Relaxed structures: Fm-3m Al(110) on Cmcm V2B3(111)

7 cells of Al(110) on 2 of V2B3(111), with [1-1-4] along [10-1]; the film is strained by +0.8% and −1.0% in the plane and +0.2% along its normal. The learned potential PET-MAD placed the film on the substrate, for up to three pairs of terminations. DFT then relaxed up to 6 Å on each side of the interface, with the rest of the substrate held and the rest of the film rigid, and the same atoms of each slab alone.

The interface (Al63B60V40), relaxed in r2SCAN+rVV10:
163
Lattice="8.4691 0 0 -1.0771 9.2248 0 0 0 35.84" pbc="T T F"
B 0.35 1.733 6.559
B 4.585 1.733 6.559
V 2.385 2.532 6.8
V 6.619 2.532 6.8
B 0.339 3.371 6.762
B 4.574 3.371 6.762
B 3.466 0.675 7.257
B 7.701 0.675 7.257
B 2.45 8.228 7.305
B 6.685 8.228 7.305
V 0.264 9.149 7.489
V 4.498 9.149 7.489
B 3.487 4.262 7.747
B 7.722 4.262 7.747
V 1.365 4.86 7.993
V 5.6 4.86 7.993
B 1.356 7.185 8.078
B 5.59 7.185 8.078
V -0.763 6.541 8.178
V 3.471 6.541 8.178
B 2.498 1.451 8.636
B 6.733 1.451 8.636
V 0.366 2.308 8.78
V 4.601 2.308 8.78
B 2.494 3.181 8.833
B 6.729 3.181 8.833
B 0.364 7.985 9.363
B 4.598 7.985 9.363
V 2.477 8.856 9.507
V 6.712 8.856 9.507
B 1.438 0.477 9.581
B 5.672 0.477 9.581
B 1.439 3.981 9.977
B 5.673 3.981 9.977
V 3.56 4.656 10.044
V 7.795 4.656 10.044
V 1.44 6.278 10.225
V 5.675 6.278 10.225
B -0.68 6.946 10.31
B 3.554 6.946 10.31
B 0.407 1.22 10.737
B 4.642 1.22 10.737
V 2.53 2.067 10.836
V 6.765 2.067 10.836
B 0.406 2.933 10.93
B 4.641 2.933 10.93
B 2.527 7.75 11.473
B 6.761 7.75 11.473
V 0.41 8.607 11.573
V 4.644 8.607 11.573
B 3.604 0.238 11.671
B 7.839 0.238 11.671
B 3.606 3.752 12.081
B 7.84 3.752 12.075
V 5.728 4.411 12.146
V 1.496 4.406 12.152
V -0.627 6.037 12.334
V 3.602 6.035 12.339
B 1.486 6.696 12.415
B 5.715 6.696 12.408
B 2.574 0.977 12.833
B 6.803 0.975 12.833
V 0.448 1.835 12.923
V 4.684 1.83 12.936
B 2.572 2.694 13.028
B 6.801 2.693 13.018
B 0.451 7.504 13.581
B 4.677 7.505 13.583
V 2.567 8.377 13.688
V 6.794 8.37 13.671
B 0.446 9.216 13.772
B 4.667 9.221 13.781
B 1.529 3.502 14.189
B 5.752 3.499 14.166
V 7.893 4.173 14.245
V 3.649 4.16 14.275
V 5.756 5.788 14.439
V 1.526 5.778 14.458
B 3.635 6.446 14.539
B -0.601 6.461 14.519
B 0.48 0.73 14.933
V 6.854 1.609 14.945
B 4.756 0.738 15.026
V 2.623 1.594 14.966
B 0.485 2.444 15.122
B 4.763 2.433 15.19
B 2.611 7.28 15.735
B 6.847 7.3 15.721
V 0.482 8.105 15.689
V 4.707 8.086 15.697
B 2.601 9 15.934
B 6.78 9.019 15.873
B 7.872 3.226 16.238
B 3.703 3.234 16.297
V 5.83 3.984 16.293
V 1.56 3.866 16.382
B 5.747 6.268 16.543
V -0.582 5.548 16.55
V 3.667 5.518 16.627
B 1.512 6.225 16.556
Al 0.377 1.363 17.144
Al 3.086 1.239 17.52
Al 2.417 7.81 17.898
Al 6.615 8.153 17.853
Al 4.505 3.288 18.377
Al 7.749 3.528 18.392
Al 1.287 5.339 18.461
Al 5.909 5.536 18.517
Al 1.47 0.181 19.417
Al 2.087 2.941 19.392
Al 6.307 1.526 19.479
Al 4.433 8.216 19.539
Al 3.523 5.579 19.649
Al -0.462 6.81 19.666
Al 3.905 0.984 20.746
Al 1.953 7.575 20.816
Al 0.033 2.293 20.89
Al 4.877 3.608 20.968
Al 1.022 4.911 21.017
Al 5.745 6.256 21.036
Al 6.64 8.887 20.977
Al 1.609 0.315 22.303
Al 6.247 1.622 22.347
Al 2.501 2.92 22.277
Al 7.169 4.261 22.321
Al 4.243 8.249 22.337
Al 3.365 5.593 22.359
Al -0.371 6.916 22.376
Al 3.918 0.976 23.756
Al 0.135 2.294 23.756
Al 4.821 3.612 23.756
Al 1.037 4.929 23.756
Al 5.723 6.247 23.756
Al 1.939 7.565 23.756
Al 6.625 8.883 23.756
Al 1.575 0.316 25.197
Al 6.261 1.633 25.197
Al 2.477 2.951 25.197
Al 7.163 4.269 25.197
Al 3.379 5.587 25.197
Al -0.404 6.905 25.197
Al 4.282 8.223 25.197
Al 3.919 0.974 26.566
Al 0.136 2.291 26.566
Al 4.821 3.609 26.566
Al 1.038 4.927 26.566
Al 5.723 6.245 26.566
Al 1.94 7.563 26.566
Al 6.625 8.88 26.566
Al 1.575 0.307 28.043
Al 6.26 1.624 28.043
Al 2.477 2.942 28.043
Al 7.162 4.26 28.043
Al 3.379 5.578 28.043
Al -0.405 6.896 28.043
Al 4.281 8.214 28.043
Al 3.917 0.964 29.361
Al 0.133 2.282 29.361
Al 4.819 3.6 29.361
Al 1.036 4.917 29.361
Al 5.721 6.235 29.361
Al 1.938 7.553 29.361
Al 6.623 8.871 29.361

The strained slab of Fm-3m Al(110) alone (Al63), relaxed in r2SCAN+rVV10:
63
Lattice="8.4691 0 0 -1.0771 9.2248 0 0 0 25.6" pbc="T T F"
Al 3.937 1.015 7.151
Al 0.154 2.333 7.151
Al 4.839 3.651 7.151
Al 1.056 4.969 7.151
Al 5.741 6.287 7.151
Al 1.958 7.604 7.151
Al 6.644 8.922 7.151
Al 1.594 0.356 8.502
Al 6.28 1.674 8.502
Al 2.496 2.992 8.502
Al 7.182 4.31 8.502
Al 3.398 5.628 8.503
Al -0.385 6.945 8.503
Al 4.301 8.263 8.503
Al 3.937 1.015 9.934
Al 0.153 2.333 9.934
Al 4.839 3.651 9.934
Al 1.055 4.969 9.934
Al 5.741 6.287 9.934
Al 1.958 7.604 9.934
Al 6.643 8.922 9.934
Al 1.594 0.356 11.32
Al 6.279 1.674 11.32
Al 2.496 2.992 11.32
Al 7.181 4.309 11.32
Al 3.398 5.627 11.32
Al -0.386 6.945 11.32
Al 4.3 8.263 11.32
Al 3.936 1.015 12.79
Al 0.153 2.333 12.79
Al 4.838 3.651 12.79
Al 1.055 4.969 12.79
Al 5.741 6.287 12.79
Al 1.957 7.604 12.79
Al 6.643 8.922 12.79
Al 1.593 0.355 14.232
Al 6.279 1.672 14.232
Al 2.495 2.99 14.232
Al 7.181 4.308 14.232
Al 3.397 5.626 14.232
Al -0.386 6.944 14.232
Al 4.3 8.262 14.232
Al 3.937 1.013 15.6
Al 0.154 2.33 15.6
Al 4.839 3.648 15.6
Al 1.056 4.966 15.6
Al 5.741 6.284 15.6
Al 1.958 7.602 15.6
Al 6.644 8.92 15.6
Al 1.593 0.346 17.078
Al 6.278 1.664 17.078
Al 2.495 2.981 17.078
Al 7.18 4.299 17.078
Al 3.397 5.617 17.078
Al -0.387 6.935 17.078
Al 4.299 8.253 17.078
Al 3.935 1.003 18.396
Al 0.151 2.321 18.396
Al 4.837 3.639 18.396
Al 1.054 4.957 18.396
Al 5.739 6.274 18.396
Al 1.956 7.592 18.396
Al 6.641 8.91 18.396

The interface (Al63B60V40), relaxed in r2SCAN+rVV10:
163
Lattice="8.4691 0 0 -1.0771 9.2248 0 0 0 35.84" pbc="T T F"
B 2.465 8.271 6.694
B 6.7 8.271 6.694
B 3.552 0.688 6.865
B 7.786 0.688 6.865
V 0.275 9.077 6.926
V 4.509 9.077 6.926
B 3.519 4.312 7.28
B 7.754 4.312 7.28
V 1.351 4.917 7.428
V 5.585 4.917 7.428
B 1.377 7.193 7.455
B 5.611 7.193 7.455
V -0.743 6.535 7.564
V 3.492 6.535 7.564
B 2.445 1.502 7.839
B 6.679 1.502 7.839
V 0.326 2.304 8.135
V 4.561 2.304 8.135
B 2.454 3.199 8.052
B 6.688 3.199 8.052
B 0.378 7.993 8.764
B 4.612 7.993 8.764
V 2.482 8.857 8.903
V 6.717 8.857 8.903
B 1.461 0.499 8.956
B 5.695 0.499 8.956
B 1.448 3.961 9.345
B 5.683 3.961 9.345
V 3.553 4.654 9.445
V 7.788 4.654 9.445
V 1.443 6.272 9.605
V 5.677 6.272 9.605
B -0.676 6.95 9.694
B 3.558 6.95 9.694
B 0.398 1.225 10.091
B 4.633 1.225 10.091
V 2.522 2.077 10.19
V 6.756 2.077 10.19
B 0.396 2.933 10.284
B 4.631 2.933 10.284
B 2.524 7.753 10.858
B 6.758 7.753 10.858
V 0.411 8.616 10.963
V 4.646 8.616 10.963
B 3.603 0.242 11.055
B 7.837 0.242 11.055
B 3.604 3.745 11.447
B 7.839 3.745 11.447
V 1.487 4.403 11.523
V 5.721 4.403 11.523
V -0.633 6.035 11.702
V 3.602 6.037 11.705
B 1.481 6.691 11.783
B 5.719 6.69 11.786
B 2.561 0.987 12.195
B 6.799 0.985 12.195
V 0.441 1.84 12.291
V 4.678 1.837 12.291
B 2.561 2.694 12.391
B 6.793 2.694 12.39
B 0.444 7.501 12.948
B 4.687 7.5 12.949
V 2.564 8.365 13.029
V 6.8 8.364 13.051
B 0.444 9.22 13.141
B 4.683 9.217 13.135
B 1.526 3.506 13.575
B 5.758 3.503 13.575
V 7.874 4.164 13.648
V 3.645 4.165 13.666
V 1.523 5.786 13.795
V 5.763 5.795 13.811
B 3.645 6.444 13.885
B -0.603 6.453 13.891
B 0.475 0.731 14.283
B 4.709 0.732 14.268
V 2.6 1.582 14.407
V 6.843 1.567 14.398
B 0.485 2.449 14.492
B 4.711 2.44 14.507
B 2.607 7.252 15.034
B 6.867 7.257 15.122
V 0.489 8.122 15.071
V 4.736 8.125 15.085
B 2.571 8.972 15.198
B 6.864 8.951 15.285
B 3.66 3.221 15.711
B 7.9 3.22 15.665
V 1.559 3.925 15.777
V 5.794 3.892 15.77
V -0.549 5.543 15.901
V 3.691 5.543 15.919
B 1.55 6.217 15.928
B 5.789 6.226 15.978
B 2.598 0.441 16.422
B 6.874 0.445 16.41
V 0.529 1.345 16.399
V 4.748 1.261 16.379
B 6.848 2.135 16.589
B 2.632 2.124 16.651
Al 2.762 7.971 17.142
Al 5.367 7.871 17.706
Al -0.376 3.668 17.793
Al 4.071 3.255 17.891
Al 5.742 5.282 17.963
Al 1.119 5.971 17.99
Al 0.363 8.682 18.193
Al 7.576 0.965 18.492
Al 1.683 2.127 18.942
Al 4.952 0.748 19.124
Al 7.388 6.672 19.392
Al 3.425 7.259 19.548
Al 6.267 3.169 19.607
Al 2.648 4.675 19.581
Al 2.837 0.121 20.606
Al 0.21 4.072 20.637
Al 5.022 5.406 20.738
Al 5.724 8.224 20.697
Al 3.925 2.7 20.812
Al 1.147 6.67 20.858
Al 7.852 1.459 20.991
Al 5.377 0.781 22.158
Al 1.653 2.104 22.209
Al 7.244 6.064 22.184
Al -0.344 8.652 22.201
Al 6.337 3.438 22.257
Al 2.552 4.715 22.255
Al 3.47 7.37 22.263
Al 3.082 0.113 23.634
Al 7.768 1.431 23.634
Al 3.985 2.749 23.634
Al 0.201 4.067 23.634
Al 4.887 5.385 23.634
Al 1.103 6.703 23.634
Al 5.789 8.02 23.634
Al 5.425 0.771 25.075
Al 1.641 2.089 25.075
Al 6.327 3.406 25.075
Al 2.544 4.724 25.075
Al 7.229 6.042 25.075
Al 3.446 7.36 25.075
Al -0.338 8.678 25.075
Al 3.083 0.111 26.444
Al 7.769 1.429 26.444
Al 3.985 2.747 26.444
Al 0.202 4.064 26.444
Al 4.887 5.382 26.444
Al 1.104 6.7 26.444
Al 5.79 8.018 26.444
Al 5.424 0.762 27.921
Al 1.641 2.08 27.921
Al 6.326 3.397 27.921
Al 2.543 4.715 27.921
Al 7.228 6.033 27.921
Al 3.445 7.351 27.921
Al -0.339 8.669 27.921
Al 3.081 0.101 29.239
Al 7.766 1.419 29.239
Al 3.983 2.737 29.239
Al 0.2 4.055 29.239
Al 4.885 5.373 29.239
Al 1.102 6.69 29.239
Al 5.787 8.008 29.239

The interface (Al63B60V40), relaxed in r2SCAN+rVV10:
163
Lattice="8.4691 0 0 -1.0771 9.2248 0 0 0 35.84" pbc="T T F"
B 3.54 4.279 6.691
B 7.775 4.279 6.691
V 1.37 4.916 6.848
V 5.605 4.916 6.848
V 3.477 6.466 7.024
V 7.711 6.466 7.024
B 1.406 7.122 7.013
B 5.641 7.122 7.013
B 2.53 1.464 7.421
B 6.764 1.464 7.421
B 2.466 3.137 7.4
B 6.701 3.137 7.4
V 0.326 2.367 7.612
V 4.561 2.367 7.612
B 0.335 8.017 8.023
B 4.569 8.017 8.023
B 1.4 0.497 8.187
B 5.635 0.497 8.187
V 2.437 8.862 8.296
V 6.671 8.862 8.296
B 1.455 3.959 8.763
B 5.69 3.959 8.763
V 3.554 4.658 8.864
V 7.789 4.658 8.864
V 1.431 6.266 9.045
V 5.665 6.266 9.045
B -0.672 6.972 9.105
B 3.563 6.972 9.105
B 0.412 1.213 9.485
B 4.647 1.213 9.485
V 2.52 2.072 9.627
V 6.755 2.072 9.627
B 0.401 2.928 9.705
B 4.635 2.928 9.705
B 2.51 7.759 10.248
B 6.744 7.759 10.248
B 3.592 0.244 10.438
B 7.827 0.244 10.438
V 0.4 8.615 10.35
V 4.635 8.615 10.35
B 3.6 3.741 10.864
B 7.835 3.741 10.864
V 1.481 4.409 10.943
V 5.715 4.409 10.943
V -0.639 6.037 11.127
V 3.596 6.037 11.127
B 1.481 6.705 11.202
B 5.715 6.705 11.202
B 2.564 0.976 11.599
B 6.798 0.976 11.599
V 0.446 1.832 11.698
V 4.681 1.832 11.698
B 2.557 2.691 11.804
B 6.787 2.691 11.801
B 0.436 7.516 12.35
B 4.669 7.514 12.357
V 2.552 8.37 12.446
V 6.782 8.372 12.44
B 1.511 0.001 12.536
B 4.667 9.224 12.539
B 1.517 3.51 12.972
B 5.752 3.509 12.975
V 3.635 4.165 13.047
V 7.867 4.163 13.04
V 1.515 5.803 13.224
V 5.744 5.8 13.222
B -0.606 6.459 13.3
B 3.632 6.452 13.318
B 0.473 0.746 13.69
B 4.709 0.744 13.696
V 2.592 1.602 13.802
V 6.829 1.601 13.794
B 0.469 2.453 13.896
B 4.705 2.456 13.905
B 6.822 7.283 14.438
B 2.595 7.278 14.455
V 0.472 8.133 14.547
V 4.699 8.13 14.566
B 2.581 8.99 14.636
B 6.809 8.992 14.628
B 7.899 3.244 15.085
B 3.671 3.257 15.095
V 1.544 3.92 15.126
V 5.792 3.926 15.139
V -0.562 5.561 15.32
V 3.663 5.576 15.398
B 1.535 6.256 15.388
B 5.772 6.268 15.381
B 2.614 0.515 15.818
B 6.839 0.507 15.817
V 0.499 1.305 15.817
V 4.743 1.306 15.816
B 2.609 2.216 16.006
B 6.826 2.199 15.987
B 0.462 7.089 16.511
B 4.761 7.092 16.59
V 2.602 7.948 16.595
V 6.851 7.959 16.562
B 0.446 8.776 16.73
B 4.696 8.756 16.794
Al 8.054 3.518 17.298
Al 3.89 3.63 17.265
Al 1.554 5.315 17.343
Al 6.166 5.494 17.323
Al 6.901 1.021 17.97
Al 2.69 1.197 17.977
Al 3.756 6.214 18.432
Al 0.863 7.617 18.608
Al 3.521 8.904 19.054
Al 6.677 7.699 19.32
Al 5.042 2.414 19.423
Al 0.523 1.126 19.533
Al 1.356 3.772 19.489
Al 5.957 4.977 19.744
Al -0.065 5.853 20.721
Al 6.558 0.527 20.831
Al 7.493 3.11 20.827
Al 2.799 1.808 20.86
Al 3.6 4.477 20.862
Al 4.511 7.101 20.871
Al 0.771 8.467 20.987
Al 6.895 7.766 22.227
Al 3.128 9.082 22.231
Al 0.412 1.204 22.316
Al 5.098 2.493 22.267
Al 1.3 3.831 22.279
Al 2.199 6.449 22.253
Al 6.01 5.128 22.364
Al 6.537 0.523 23.7
Al 2.754 1.841 23.7
Al 7.439 3.159 23.7
Al 3.656 4.477 23.7
Al -0.128 5.795 23.7
Al 4.558 7.112 23.7
Al 0.774 8.43 23.7
Al 0.41 1.181 25.141
Al 5.096 2.499 25.141
Al 1.313 3.816 25.141
Al 5.998 5.134 25.141
Al 2.215 6.452 25.141
Al 6.9 7.77 25.141
Al 3.117 9.088 25.141
Al 6.538 0.521 26.51
Al 2.754 1.839 26.51
Al 7.44 3.157 26.51
Al 3.656 4.474 26.51
Al -0.127 5.792 26.51
Al 4.559 7.11 26.51
Al 0.775 8.428 26.51
Al 0.41 1.172 27.987
Al 5.095 2.49 27.987
Al 1.312 3.808 27.987
Al 5.997 5.125 27.987
Al 2.214 6.443 27.987
Al 6.9 7.761 27.987
Al 3.116 9.079 27.987
Al 6.536 0.511 29.305
Al 2.752 1.829 29.305
Al 7.438 3.147 29.305
Al 3.654 4.465 29.305
Al -0.129 5.783 29.305
Al 4.556 7.101 29.305
Al 0.773 8.418 29.305
